Relaxed structures from a DFT study of these cases:
- an O vacancy with added SH near the interface of amorphous HfO2 on amorphous In2O3
- an O vacancy near the interface of amorphous HfO2 on amorphous In2O3

They can include metastable forms and reference structures, such as a clean host or a free molecule. Learned potentials proposed many of the starting structures, and made any amorphous part.

A periodic cell (HHf40In52O157S, charge +3), relaxed in r2SCAN:
251
Lattice="11 0 0 0 11 0 0 0 26.2338" pbc="T T T"
O 10.872 9.467 0.017
Hf 7.732 8.109 0.246
Hf 5.625 5.408 0.341
O 9.537 7.111 0.264
O 5.832 9.41 0.285
O 0.02 4.552 0.434
O 3.936 6.375 0.547
O 1.073 0.814 0.565
In 1.837 5.668 0.57
In 9.846 0.21 0.653
O 7.751 0.841 0.766
O 2.758 3.647 0.999
O 2.781 9.665 1.093
In 5.767 0.276 1.434
In 0.798 2.874 1.388
In 4.266 8.251 1.37
O 3.833 1.24 1.626
O 6.586 7.126 1.7
O 8.653 9.275 1.726
O 9.931 1.963 1.915
In 10.735 8.295 1.898
In 7.951 2.798 2.056
O 5.678 4.491 2.091
O 1.531 7.23 2.066
In 2.145 0.128 2.44
O 6.165 1.921 2.721
In 4.268 3.006 2.742
O 1.081 4.749 2.921
O 8.379 4.683 2.891
O 0.219 10.162 3.043
O 1.406 1.937 3.269
O 5.655 10.103 3.286
In 6.655 5.795 3.405
O 4.24 7.5 3.352
In 7.452 9.016 3.379
In 10.2 5.289 3.61
In 2.407 6.421 3.772
O 10.055 7.425 3.765
In 10.356 1.439 3.928
O 8.317 1.964 4.186
O 3.618 4.446 4.199
O 2.698 10.546 4.49
In 6.407 0.865 4.643
In 1.695 3.57 4.625
O 7.157 7.407 4.62
O 4.422 1.906 4.726
In 4.23 9.026 4.804
O 10.538 3.424 4.864
In 0.81 9.557 4.988
O 7.908 10.301 4.978
O 6.494 4.779 5.327
O 2.256 8.035 5.294
In 8.349 3.47 5.648
O 1.427 5.556 5.582
O 10.783 0.461 5.689
O 9.221 5.452 5.653
In 9.051 7.499 5.68
In 4.858 3.56 5.919
In 3.257 0.794 6.158
O 5.116 10.571 6.223
O 6.731 2.217 6.376
O 1.971 2.548 6.408
O 4.666 7.785 6.544
O 10.394 8.918 6.485
In 9.027 10.587 6.652
In 6.167 6.299 6.771
In 10.873 4.866 6.876
In 2.712 6.696 6.993
O 7.55 7.92 7.228
O 4.332 5.111 7.281
In 0.45 1.638 7.491
O 9.697 3.131 7.484
O 1.976 10.906 7.646
O 4.215 2.152 7.691
In 5.717 9.199 7.837
In 6.024 1.198 8.104
O 10.252 6.479 8.08
O 1.651 4.968 8.169
O 7.502 10.655 8.232
O 10.225 0.179 8.317
O 7.418 5.302 8.418
In 0.521 9.355 8.469
In 3.122 3.645 8.64
O 1.781 7.708 8.582
In 8.539 7.207 8.936
O 5.622 7.546 9.203
O 4.824 10.642 9.211
O 1.557 2.23 9.34
In 8.594 3.6 9.297
O 6.782 2.483 9.507
In 2.862 0.427 9.617
In 0.708 6.078 9.626
O 9.645 8.931 9.648
In 8.871 0.005 9.89
In 6.077 5.553 9.97
O 4.385 4.315 10.233
O 10.268 4.531 10.158
O 1.329 10.165 10.322
O 9.404 1.948 10.629
O 7.942 7.042 10.94
H 5.895 10.468 10.949
In 0.363 2.913 10.997
In 4.973 8.187 11.067
O 3.617 1.637 11.238
In 5.471 2.656 11.206
O 3.109 7.294 11.248
O 0.213 7.131 11.338
O 7.301 4.293 11.393
O 1.643 4.693 11.518
O 6.271 9.749 11.498
In 9.438 8.276 11.731
In 1.633 8.657 11.681
O 5.531 6.322 11.883
O 8.931 10.367 11.912
In 3.572 5.389 12.055
O 6.761 1.437 12.265
In 8.363 2.776 12.403
O 0.853 1.579 12.719
In 0.053 5.566 12.79
In 7.454 5.934 12.795
S 3.47 10.012 12.773
O 10.201 3.714 12.909
In 2.901 2.281 13.131
O 4.536 3.643 13.057
O 0.066 9.013 13.179
In 7.231 10.657 13.195
In 10.396 10.975 13.31
O 9.287 6.857 13.382
O 4.466 8.812 13.357
O 9.157 1.573 13.975
O 1.621 3.828 14.208
O 3.817 5.968 14.214
O 7.193 3.7 14.266
O 8.726 9.489 14.525
Hf 0.076 2.625 14.595
O 6.352 6.284 14.598
O 0.648 6.366 14.64
O 3.545 1.188 14.791
Hf 5.308 4.343 14.899
Hf 10.392 8.041 15.035
In 2.21 10.521 14.972
O 6.806 0.416 15.102
O 0.398 0.531 15.115
Hf 4.638 7.799 15.085
Hf 2.266 5.429 15.519
O 1.254 8.744 15.543
Hf 7.909 2.266 15.624
O 9.665 3.599 15.669
O 6.354 8.504 15.802
O 3.556 3.881 15.965
O 3.881 9.665 15.985
Hf 4.907 0.654 16.239
O 9.18 6.472 16.195
O 5.875 2.615 16.276
O 3.292 7.088 16.436
Hf 8.049 10.061 16.44
O 9.084 0.83 16.558
O 0.884 2.429 16.585
Hf 7.233 6.83 16.553
O 5.729 5.37 16.748
O 9.979 9.23 16.767
Hf 9.404 4.703 17.323
Hf 0.035 0.811 17.417
O 1.622 5.009 17.364
Hf 2.164 8.501 17.392
O 8.03 3.221 17.497
O 6.249 10.716 17.468
O 3.655 1.143 17.68
Hf 2.544 3.1 17.697
O 1.479 10.421 17.713
O 7.828 8.359 17.776
Hf 6.247 3.988 18.066
O 0.601 7.461 18.098
O 7.688 5.607 18.276
O 4.39 3.446 18.552
O 10.576 4.433 18.835
Hf 9.882 8.609 18.806
O 8.506 10.366 18.77
O 1.464 1.641 18.952
O 10.04 1.583 19.035
O 3.092 9.045 19.142
Hf 6.574 9.66 19.129
O 5.825 7.819 19.315
Hf 2.906 0.13 19.406
Hf 1.187 5.806 19.406
O 3.11 6.297 19.541
O 2.122 3.873 19.637
O 9.016 7.237 19.92
O 4.941 10.622 19.946
O 6.116 4.465 20.102
Hf 0.221 2.909 20.175
O 10.525 9.892 20.2
Hf 7.125 6.405 20.281
Hf 8.933 0.575 20.431
Hf 4.097 3.623 20.545
Hf 4.012 7.689 20.482
O 7.195 1.768 20.58
O 0.482 7.388 20.632
O 3.676 1.656 20.759
O 7.22 10.202 21.035
O 0.292 4.875 21.199
O 1.917 10.731 21.215
O 8.442 5.098 21.262
O 9.575 2.449 21.359
O 5.454 6.702 21.501
Hf 5.635 0.729 21.564
Hf 0.84 9.068 21.726
Hf 7.455 3.458 21.84
Hf 9.895 6.495 21.862
O 1.093 2.434 22.005
O 3.198 4.686 21.972
O 7.794 7.536 22.026
O 2.767 8.054 22.013
O 5.372 2.808 22.149
O 9.341 0.081 22.367
O 10.008 8.491 22.629
O 4.247 10.897 22.74
Hf 2.471 1.036 22.85
Hf 8.055 9.527 22.9
Hf 1.321 4.407 23.045
O 6.447 4.782 23.148
O 0.665 6.432 23.197
Hf 10.227 1.748 23.311
Hf 6.458 6.795 23.417
O 6.777 0.299 23.485
O 8.201 2.737 23.516
Hf 4.435 4.373 23.62
O 6.161 8.822 23.635
O 2.997 2.796 23.821
O 1.153 9.012 23.81
O 0.818 0.566 23.851
O 9.239 6.239 23.907
O 10.755 3.62 24.023
O 4.545 6.415 23.956
Hf 2.615 7.288 23.991
O 2.509 5.2 24.511
Hf 5.028 10.275 24.549
Hf 10.48 7.839 24.691
O 8.583 8.974 24.806
O 3.153 0.411 24.88
O 3.524 8.883 24.912
O 9.356 1.075 25.03
Hf 7.441 1.749 25.123
In 9.423 4.735 25.374
O 6.891 6.531 25.434
O 5.024 3.836 25.489
Hf 1.773 10.075 25.549
O 5.515 1.07 25.612
O 1.292 7.34 25.602
In 3.584 2.208 25.899
O 7.849 3.562 26.187

A periodic cell (HHf40In52O157S, charge +2, net moment 1 μB), relaxed in r2SCAN:
251
Lattice="11 0 0 0 11 0 0 0 26.2338" pbc="T T T"
O 10.888 9.515 0.001
Hf 7.71 8.178 0.21
O 5.835 9.517 0.241
Hf 5.467 5.558 0.258
O 9.517 7.201 0.293
O 10.931 4.613 0.44
O 1.056 0.866 0.535
O 3.8 6.536 0.544
In 9.816 0.241 0.625
O 7.717 0.893 0.738
In 1.738 5.752 0.695
O 2.691 3.726 0.967
O 2.795 9.729 1.092
In 0.749 2.909 1.33
In 5.706 0.393 1.36
In 4.309 8.354 1.449
O 3.768 1.329 1.563
O 6.433 7.306 1.663
O 8.645 9.387 1.668
O 9.892 2.019 1.85
In 10.687 8.39 1.898
In 7.914 2.889 1.996
O 5.528 4.682 2.039
O 1.491 7.373 2.133
In 2.114 0.194 2.413
O 6.077 2.08 2.613
In 4.167 3.131 2.653
O 1.016 4.869 2.873
O 8.187 4.723 3.065
O 0.166 10.262 3.053
O 1.363 2.011 3.244
O 5.564 10.212 3.201
In 7.401 9.182 3.287
In 6.415 5.979 3.421
O 4.217 7.536 3.438
In 10.106 5.379 3.537
O 9.982 7.493 3.724
In 2.323 6.521 3.828
In 10.286 1.471 3.862
O 8.24 1.996 4.058
O 3.494 4.547 4.163
O 2.662 10.578 4.445
In 6.314 0.984 4.513
O 7.09 7.599 4.494
O 4.327 2.02 4.613
In 1.561 3.662 4.601
O 10.418 3.483 4.712
In 4.201 9.074 4.884
O 7.798 10.424 4.923
In 0.768 9.65 5.012
In 8.239 3.635 5.401
O 6.364 5.031 5.391
O 2.199 8.111 5.372
O 10.662 0.51 5.65
O 9.192 5.527 5.63
O 1.292 5.631 5.577
In 8.902 7.554 5.601
In 4.761 3.726 5.796
In 3.15 0.921 6.04
O 6.658 2.407 6.185
O 5.041 10.693 6.203
O 1.794 2.617 6.398
O 10.316 8.937 6.44
In 8.921 10.621 6.602
O 4.582 7.896 6.68
In 10.734 4.937 6.918
In 2.607 6.756 7.039
In 6.015 6.321 7.13
O 7.56 7.89 7.166
O 4.159 5.185 7.269
O 9.606 3.118 7.37
In 0.276 1.634 7.456
O 4.152 2.311 7.457
O 1.822 10.911 7.456
In 5.958 1.353 7.821
In 5.751 9.308 7.846
O 1.542 5.074 8.124
O 7.36 10.762 8.081
O 10.051 0.153 8.335
O 10.041 6.441 8.258
In 0.245 9.308 8.426
In 2.969 3.668 8.518
O 7.253 5.133 8.584
O 1.671 7.758 8.705
In 8.241 7.162 9.078
O 5.999 7.66 9.122
O 4.676 10.964 9.086
O 1.521 2.186 9.326
In 8.65 3.419 9.28
In 2.642 0.404 9.387
O 6.609 2.338 9.57
In 0.525 5.942 9.691
O 9.542 8.845 9.682
O 10.413 4.234 9.94
In 8.624 10.78 9.99
O 4.062 4.01 10.231
In 6.034 4.466 10.18
O 1.267 10.11 10.218
O 9.314 1.757 10.622
In 2.109 8.351 10.831
In 5.625 0.811 10.853
O 6.696 9.99 10.901
O 3.748 7.221 10.968
In 0.345 2.821 11.088
O 7.922 7.26 11.218
In 5.781 7.946 11.19
O 7.845 4.224 11.253
O 0.445 7.137 11.367
O 3.548 0.984 11.506
O 1.661 4.705 11.534
O 5.766 5.833 11.795
In 9.685 8.239 11.839
H 3.333 0.155 11.988
In 3.674 5.338 11.955
O 9.051 10.275 12.075
In 8.296 2.577 12.406
O 6.694 1.227 12.529
O 0.966 1.578 12.738
In 7.682 5.753 12.815
O 10.243 3.664 12.862
In 0.243 5.503 12.948
O 4.492 3.655 13.113
S 2.84 9.164 13.129
O 5.64 8.815 13.201
In 7.212 10.28 13.238
In 2.944 2.37 13.254
In 10.568 10.971 13.283
O 9.497 6.709 13.395
O 0.083 8.972 13.381
O 9.261 1.553 13.992
O 7.271 3.689 14.156
O 1.607 3.885 14.236
O 3.94 6.037 14.154
Hf 0.073 2.637 14.624
O 6.534 6.257 14.568
O 3.632 1.067 14.682
O 8.678 9.22 14.72
Hf 5.384 4.38 14.808
O 0.752 6.379 14.775
Hf 4.716 7.966 14.851
O 6.923 0.368 15.138
O 0.439 0.549 15.141
Hf 10.464 8.028 15.139
In 2.241 10.536 15.131
Hf 2.42 5.509 15.546
Hf 7.95 2.244 15.588
O 9.681 3.645 15.649
O 1.27 8.76 15.719
O 3.606 3.868 15.919
O 6.259 8.463 15.956
O 4.013 9.725 15.951
Hf 4.997 0.642 16.191
O 5.93 2.63 16.194
O 9.245 6.495 16.262
O 3.392 7.161 16.366
Hf 7.236 6.839 16.507
Hf 8.109 10.092 16.498
O 9.133 0.877 16.579
O 0.896 2.422 16.607
O 5.764 5.361 16.709
O 10.108 9.437 16.905
Hf 9.418 4.719 17.321
Hf 0.077 0.737 17.42
O 1.746 5.043 17.383
Hf 2.262 8.438 17.447
O 8.051 3.223 17.471
O 6.291 10.741 17.493
O 3.715 1.166 17.621
Hf 2.584 3.103 17.654
O 1.651 10.431 17.704
O 7.911 8.366 17.789
Hf 6.269 3.991 18.019
O 0.641 7.461 18.139
O 7.692 5.61 18.27
O 4.421 3.449 18.538
O 10.63 4.432 18.807
Hf 9.918 8.618 18.822
O 8.508 10.385 18.817
O 1.511 1.629 18.946
O 10.092 1.559 19.036
Hf 6.594 9.667 19.132
O 3.153 9.039 19.216
Hf 2.963 0.139 19.366
Hf 1.22 5.802 19.407
O 5.856 7.826 19.372
O 3.147 6.307 19.538
O 2.154 3.867 19.631
O 9.078 7.189 19.921
O 4.985 10.688 19.91
Hf 0.264 2.902 20.143
O 6.149 4.468 20.085
O 10.562 9.894 20.212
Hf 7.16 6.401 20.25
Hf 8.95 0.601 20.429
Hf 4.122 3.64 20.521
Hf 4.046 7.662 20.537
O 7.222 1.789 20.578
O 0.539 7.394 20.668
O 3.696 1.679 20.765
O 7.214 10.225 21.048
O 0.316 4.887 21.187
O 1.963 10.727 21.204
O 9.603 2.473 21.341
O 8.455 5.118 21.293
Hf 5.651 0.756 21.543
O 5.493 6.654 21.545
Hf 0.88 9.078 21.738
Hf 7.475 3.473 21.83
Hf 9.921 6.518 21.851
O 1.11 2.44 21.99
O 3.229 4.718 21.951
O 7.818 7.582 21.994
O 5.397 2.833 22.142
O 2.805 8.022 22.075
O 9.355 0.1 22.358
O 10.031 8.513 22.635
O 4.274 10.902 22.714
Hf 2.498 1.043 22.81
Hf 8.066 9.547 22.88
Hf 1.345 4.427 23.025
O 6.49 4.768 23.193
O 0.625 6.422 23.238
Hf 10.256 1.757 23.285
Hf 6.554 6.781 23.418
O 6.8 0.311 23.482
O 8.246 2.767 23.506
Hf 4.461 4.397 23.596
O 6.186 8.814 23.649
O 0.839 0.556 23.814
O 3.008 2.82 23.787
O 1.17 8.999 23.831
O 9.166 6.28 23.9
O 10.792 3.62 24.022
O 4.634 6.412 24.075
Hf 2.645 7.29 24.056
O 2.541 5.219 24.465
Hf 5.044 10.293 24.532
Hf 10.478 7.861 24.698
O 3.159 0.44 24.847
O 8.595 9.018 24.797
O 3.533 8.919 24.915
O 9.366 1.08 25
Hf 7.446 1.759 25.084
In 9.399 4.715 25.286
O 5.493 1.146 25.545
O 4.974 3.894 25.502
O 6.919 6.553 25.466
Hf 1.787 10.113 25.529
O 1.266 7.335 25.623
In 3.543 2.268 25.848
O 7.864 3.564 26.151

A periodic cell (HHf40In52O157S, charge +4, net moment 1 μB), relaxed in r2SCAN:
251
Lattice="11 0 0 0 11 0 0 0 26.2338" pbc="T T T"
O 10.864 9.434 0.026
Hf 7.724 8.097 0.23
Hf 5.603 5.39 0.332
O 9.527 7.11 0.299
O 5.841 9.419 0.272
O 10.994 4.516 0.469
In 1.862 5.577 0.496
In 9.796 0.159 0.637
O 1.073 0.742 0.556
O 3.916 6.355 0.593
O 7.733 0.833 0.748
O 2.728 3.594 0.986
In 0.769 2.761 1.249
O 2.714 9.526 1.174
In 5.776 0.274 1.428
In 4.357 8.241 1.376
O 3.828 1.2 1.618
O 6.531 7.167 1.706
O 8.625 9.297 1.72
O 9.911 1.919 1.883
In 10.657 8.324 1.909
In 7.947 2.814 2.041
O 5.665 4.49 2.091
O 1.474 7.156 2.088
In 2.145 0.115 2.443
O 6.166 1.922 2.708
In 4.263 2.985 2.731
O 8.359 4.727 2.833
O 1.129 5.032 2.889
O 0.225 10.154 3.044
O 1.407 2.007 3.193
O 5.641 10.105 3.276
In 6.633 5.815 3.401
O 4.254 7.527 3.377
In 7.444 9.035 3.393
In 10.165 5.329 3.575
O 10.04 7.454 3.762
In 10.357 1.477 3.904
In 2.503 6.448 3.862
O 8.321 2.028 4.177
O 3.613 4.455 4.176
O 2.687 10.58 4.49
In 6.407 0.899 4.641
In 1.697 3.606 4.591
O 7.174 7.417 4.617
O 4.42 1.933 4.713
O 10.574 3.491 4.723
In 4.236 9.073 4.821
In 0.808 9.592 5.006
O 7.907 10.351 4.958
O 6.488 4.807 5.325
O 2.262 8.069 5.314
O 9.245 5.46 5.641
O 1.467 5.562 5.606
O 10.769 0.499 5.666
In 8.335 3.508 5.653
In 9.055 7.508 5.698
In 4.855 3.581 5.923
In 3.254 0.826 6.16
O 5.116 10.602 6.216
O 6.729 2.24 6.371
O 1.945 2.558 6.361
O 4.671 7.816 6.55
O 10.385 8.948 6.478
In 9.018 10.617 6.645
In 6.164 6.319 6.792
In 10.898 4.899 6.886
In 2.732 6.725 7.036
O 7.555 7.936 7.23
O 4.337 5.139 7.279
O 9.713 3.156 7.428
In 0.457 1.649 7.489
O 1.968 10.924 7.636
O 4.21 2.195 7.665
In 5.722 9.223 7.848
In 6.014 1.223 8.101
O 10.268 6.516 8.066
O 1.67 4.991 8.182
O 7.494 10.676 8.223
O 10.217 0.199 8.307
O 7.428 5.314 8.411
In 0.51 9.371 8.477
O 1.781 7.734 8.602
In 3.133 3.666 8.672
In 8.549 7.218 8.938
O 5.625 7.556 9.202
O 4.816 10.676 9.193
O 1.561 2.245 9.33
In 8.6 3.6 9.274
O 6.78 2.51 9.494
In 2.853 0.438 9.625
In 0.714 6.088 9.639
O 9.642 8.945 9.65
In 8.866 0.012 9.89
In 6.107 5.57 9.988
O 10.278 4.526 10.109
O 4.402 4.337 10.239
O 1.322 10.179 10.325
O 9.403 1.958 10.612
O 7.948 7.035 10.937
H 5.892 10.482 10.949
In 0.363 2.923 10.996
In 4.973 8.189 11.074
O 3.618 1.66 11.227
In 5.478 2.673 11.213
O 3.108 7.298 11.249
O 0.206 7.138 11.343
O 7.303 4.297 11.401
O 1.642 4.709 11.506
O 6.272 9.756 11.485
In 9.433 8.281 11.738
In 1.631 8.664 11.681
O 5.537 6.333 11.896
O 8.931 10.372 11.912
In 3.575 5.398 12.062
O 6.768 1.437 12.248
In 8.368 2.777 12.398
O 0.855 1.585 12.716
In 0.063 5.573 12.804
In 7.458 5.93 12.812
S 3.47 10.017 12.771
O 10.206 3.721 12.892
In 2.903 2.282 13.131
O 4.535 3.648 13.059
O 0.067 9.016 13.181
In 7.227 10.659 13.192
In 10.395 10.977 13.314
O 9.288 6.859 13.387
O 4.473 8.823 13.356
O 9.161 1.58 13.972
O 1.62 3.838 14.203
O 3.815 5.973 14.219
O 7.192 3.7 14.265
O 8.726 9.491 14.523
Hf 0.078 2.629 14.592
O 6.351 6.281 14.607
O 0.647 6.368 14.653
O 3.546 1.189 14.791
Hf 5.309 4.342 14.905
Hf 10.389 8.042 15.037
In 2.211 10.52 14.969
O 6.806 0.417 15.099
O 0.401 0.534 15.116
Hf 4.637 7.805 15.087
Hf 2.269 5.43 15.526
O 1.251 8.747 15.549
Hf 7.912 2.266 15.622
O 9.667 3.603 15.665
O 6.356 8.502 15.807
O 3.553 3.878 15.967
O 3.882 9.665 15.984
Hf 4.908 0.654 16.238
O 9.178 6.47 16.202
O 5.877 2.614 16.279
O 3.294 7.09 16.442
Hf 8.046 10.058 16.438
O 9.083 0.826 16.556
O 0.883 2.432 16.585
Hf 7.23 6.824 16.558
O 5.73 5.363 16.756
O 9.974 9.225 16.769
Hf 9.409 4.7 17.325
Hf 0.035 0.808 17.411
O 1.628 5.01 17.375
Hf 2.158 8.497 17.395
O 8.036 3.218 17.497
O 6.248 10.712 17.467
O 3.653 1.138 17.681
Hf 2.545 3.095 17.697
O 1.477 10.416 17.722
O 7.824 8.352 17.786
Hf 6.25 3.978 18.069
O 0.601 7.458 18.118
O 7.689 5.6 18.283
O 4.39 3.442 18.555
O 10.579 4.423 18.843
Hf 9.871 8.602 18.803
O 8.503 10.36 18.773
O 1.463 1.635 18.952
O 10.041 1.568 19.037
Hf 6.57 9.652 19.127
O 3.09 9.028 19.15
O 5.826 7.808 19.333
Hf 2.903 0.12 19.399
Hf 1.191 5.796 19.413
O 2.121 3.861 19.647
O 3.118 6.27 19.569
O 9.03 7.216 19.928
O 4.936 10.616 19.942
O 6.121 4.452 20.11
Hf 0.219 2.896 20.172
O 10.518 9.868 20.213
Hf 7.131 6.392 20.279
Hf 8.932 0.559 20.431
Hf 4.09 3.618 20.543
Hf 4.015 7.677 20.491
O 7.193 1.753 20.585
O 0.499 7.366 20.663
O 3.678 1.648 20.759
O 7.213 10.186 21.039
O 0.288 4.859 21.214
O 1.919 10.714 21.216
O 8.442 5.087 21.274
O 9.575 2.433 21.361
O 5.458 6.679 21.516
Hf 5.627 0.72 21.553
Hf 0.839 9.055 21.735
Hf 7.458 3.443 21.838
Hf 9.899 6.48 21.866
O 1.091 2.417 22.011
O 3.195 4.668 21.994
O 7.801 7.521 22.033
O 2.778 8.039 22.036
O 5.371 2.799 22.154
O 9.336 0.063 22.369
O 10.014 8.472 22.649
O 4.247 10.883 22.744
Hf 2.463 1.007 22.85
Hf 8.055 9.508 22.897
Hf 1.319 4.383 23.044
O 6.456 4.755 23.172
O 0.662 6.404 23.227
Hf 10.231 1.723 23.303
Hf 6.46 6.77 23.415
O 6.779 0.28 23.492
O 8.214 2.732 23.52
Hf 4.447 4.336 23.616
O 6.165 8.797 23.647
O 0.811 0.53 23.84
O 3.007 2.758 23.83
O 1.16 8.974 23.833
O 9.236 6.218 23.928
O 4.55 6.378 23.983
Hf 2.624 7.262 23.997
O 10.774 3.584 24.052
O 2.502 5.168 24.533
Hf 5.029 10.257 24.541
Hf 10.481 7.807 24.702
O 8.588 8.959 24.813
O 3.141 0.355 24.902
O 3.537 8.842 24.943
O 9.356 1.059 25.029
Hf 7.435 1.726 25.102
In 9.411 4.686 25.358
O 6.884 6.516 25.448
O 5.007 3.815 25.502
O 5.504 1.059 25.599
O 1.3 7.315 25.636
Hf 1.784 10.003 25.573
In 3.596 2.168 25.884
O 7.833 3.545 26.181

A periodic cell (HHf40In52O157S, charge +2, net moment 1 μB), relaxed in r2SCAN:
251
Lattice="11 0 0 0 11 0 0 0 26.2338" pbc="T T T"
O 10.871 9.46 0.009
Hf 7.728 8.101 0.245
Hf 5.612 5.422 0.339
O 9.534 7.098 0.253
O 5.835 9.408 0.266
O 0.026 4.547 0.418
O 3.924 6.388 0.533
O 1.071 0.81 0.557
In 1.833 5.67 0.59
In 9.849 0.207 0.659
O 7.753 0.829 0.76
O 2.757 3.647 0.992
O 2.788 9.666 1.086
In 5.767 0.275 1.428
In 0.796 2.874 1.388
In 4.277 8.253 1.385
O 3.83 1.24 1.617
O 6.554 7.116 1.668
O 8.654 9.263 1.715
O 9.925 1.966 1.91
In 10.739 8.295 1.902
In 7.948 2.817 2.058
O 5.672 4.496 2.082
O 1.541 7.24 2.066
In 2.145 0.128 2.439
O 6.164 1.926 2.703
In 4.267 3.009 2.738
O 8.377 4.724 2.839
O 1.077 4.753 2.906
O 0.215 10.165 3.028
O 1.4 1.939 3.261
O 5.649 10.099 3.262
In 6.645 5.809 3.401
O 4.247 7.492 3.356
In 7.466 9.05 3.388
In 10.193 5.289 3.607
In 2.404 6.427 3.78
O 10.072 7.427 3.765
In 10.343 1.454 3.932
O 8.306 2.01 4.177
O 3.614 4.452 4.189
O 2.696 10.549 4.479
In 6.402 0.886 4.641
In 1.694 3.573 4.617
O 7.171 7.425 4.597
O 4.421 1.914 4.715
In 4.229 9.027 4.803
O 10.541 3.432 4.857
In 0.806 9.566 4.984
O 7.917 10.351 4.958
O 6.488 4.793 5.319
O 2.252 8.043 5.291
O 9.218 5.452 5.642
O 1.428 5.558 5.577
O 10.781 0.469 5.683
In 8.338 3.48 5.675
In 9.055 7.5 5.679
In 4.852 3.568 5.917
In 3.26 0.795 6.153
O 5.115 10.572 6.205
O 6.721 2.229 6.38
O 1.977 2.551 6.398
O 4.661 7.787 6.542
O 10.392 8.926 6.482
In 9.025 10.591 6.655
In 6.159 6.299 6.786
In 10.875 4.87 6.87
In 2.71 6.705 6.996
O 7.547 7.928 7.215
O 4.325 5.109 7.287
In 0.454 1.645 7.489
O 9.701 3.137 7.486
O 1.976 10.911 7.642
O 4.213 2.147 7.694
In 5.718 9.206 7.828
In 6.027 1.207 8.115
O 10.239 6.479 8.073
O 1.645 4.973 8.171
O 7.5 10.66 8.23
O 10.228 0.189 8.319
O 7.425 5.3 8.419
In 0.522 9.369 8.467
In 3.123 3.651 8.639
O 1.776 7.717 8.586
In 8.528 7.221 8.931
O 5.634 7.531 9.187
O 4.825 10.634 9.22
O 1.562 2.236 9.341
In 8.606 3.608 9.303
O 6.789 2.488 9.522
In 2.866 0.434 9.614
In 0.692 6.093 9.615
O 9.646 8.937 9.649
In 8.868 0.014 9.89
In 6.08 5.541 9.972
O 4.383 4.311 10.243
O 10.273 4.544 10.183
O 1.325 10.181 10.328
O 9.412 1.955 10.644
O 7.945 7.052 10.942
In 0.373 2.915 10.998
In 4.973 8.191 11.038
H 5.902 10.467 10.951
In 5.468 2.649 11.213
O 3.11 7.299 11.247
O 3.615 1.632 11.256
O 0.219 7.134 11.342
O 7.301 4.301 11.414
O 6.267 9.748 11.507
O 1.651 4.68 11.55
In 9.444 8.282 11.726
In 1.636 8.665 11.671
O 5.529 6.334 11.882
O 8.932 10.37 11.919
In 3.577 5.395 12.052
O 6.761 1.443 12.287
In 8.366 2.78 12.41
O 0.854 1.582 12.732
In 0.051 5.566 12.785
In 7.452 5.956 12.79
S 3.482 10.013 12.775
O 10.2 3.716 12.933
In 2.901 2.291 13.137
O 4.542 3.646 13.07
O 0.072 9.02 13.187
In 7.232 10.655 13.199
In 10.409 10.987 13.293
O 9.292 6.865 13.387
O 4.462 8.808 13.369
O 9.155 1.569 13.985
O 1.622 3.822 14.231
O 3.817 5.965 14.222
O 7.192 3.694 14.291
O 8.718 9.472 14.54
Hf 0.074 2.622 14.602
O 6.352 6.283 14.603
O 0.647 6.365 14.646
O 3.545 1.19 14.8
Hf 5.311 4.34 14.902
Hf 10.391 8.043 15.031
In 2.209 10.517 14.95
O 6.805 0.41 15.113
O 0.396 0.525 15.123
Hf 4.635 7.792 15.087
Hf 2.264 5.425 15.52
O 1.254 8.747 15.548
Hf 7.906 2.258 15.631
O 9.665 3.59 15.685
O 6.344 8.499 15.818
O 3.559 3.879 15.976
O 3.87 9.663 15.995
Hf 4.903 0.647 16.242
O 9.178 6.466 16.201
O 5.872 2.606 16.291
O 3.291 7.084 16.442
Hf 8.05 10.055 16.443
O 9.083 0.823 16.567
O 0.885 2.423 16.594
Hf 7.231 6.826 16.555
O 5.728 5.368 16.756
O 9.985 9.23 16.774
Hf 9.401 4.7 17.327
Hf 0.035 0.801 17.416
O 1.622 5.005 17.368
Hf 2.167 8.502 17.388
O 8.029 3.215 17.508
O 6.247 10.71 17.475
O 3.654 1.137 17.687
Hf 2.545 3.095 17.698
O 1.473 10.414 17.735
O 7.833 8.353 17.779
Hf 6.245 3.981 18.067
O 0.606 7.457 18.099
O 7.685 5.602 18.28
O 4.39 3.437 18.558
O 10.577 4.429 18.837
Hf 9.887 8.604 18.807
O 8.507 10.36 18.774
O 1.465 1.637 18.958
O 10.042 1.577 19.036
O 3.097 9.038 19.143
Hf 6.575 9.653 19.13
O 5.826 7.811 19.313
Hf 2.905 0.123 19.407
Hf 1.19 5.802 19.403
O 3.113 6.289 19.544
O 2.123 3.869 19.638
O 9.021 7.227 19.917
O 4.941 10.613 19.951
O 6.117 4.457 20.105
Hf 0.223 2.904 20.173
O 10.524 9.886 20.204
Hf 7.127 6.398 20.279
Hf 8.935 0.569 20.431
Hf 4.098 3.614 20.548
Hf 4.013 7.684 20.483
O 7.195 1.761 20.578
O 0.485 7.384 20.631
O 3.674 1.649 20.763
O 7.221 10.197 21.035
O 0.294 4.872 21.198
O 1.917 10.724 21.216
O 8.445 5.091 21.259
O 9.576 2.444 21.357
O 5.456 6.695 21.498
Hf 5.638 0.72 21.567
Hf 0.842 9.062 21.729
Hf 7.455 3.451 21.837
Hf 9.897 6.489 21.86
O 1.095 2.43 22.003
O 3.199 4.681 21.969
O 7.796 7.532 22.02
O 2.769 8.047 22.015
O 5.373 2.799 22.149
O 9.341 0.077 22.367
O 10.008 8.487 22.627
O 4.246 10.89 22.738
Hf 2.474 1.031 22.849
Hf 8.055 9.523 22.899
Hf 1.321 4.403 23.044
O 6.447 4.776 23.14
O 0.665 6.428 23.194
Hf 10.227 1.745 23.311
Hf 6.463 6.789 23.414
O 6.777 0.289 23.48
O 8.198 2.724 23.51
Hf 4.436 4.37 23.62
O 6.157 8.815 23.624
O 0.819 0.562 23.847
O 2.998 2.792 23.818
O 1.153 9.007 23.81
O 9.238 6.234 23.897
O 10.749 3.619 24.015
O 4.55 6.411 23.955
Hf 2.616 7.282 23.996
O 2.513 5.195 24.502
Hf 5.029 10.267 24.551
Hf 10.479 7.836 24.69
O 8.577 8.964 24.801
O 3.154 0.409 24.876
O 3.523 8.882 24.903
O 9.361 1.068 25.028
Hf 7.445 1.744 25.127
In 9.42 4.743 25.378
O 6.899 6.517 25.422
O 5.025 3.836 25.486
Hf 1.774 10.073 25.55
O 5.516 1.069 25.604
O 1.288 7.33 25.599
In 3.586 2.207 25.898
O 7.856 3.55 26.177
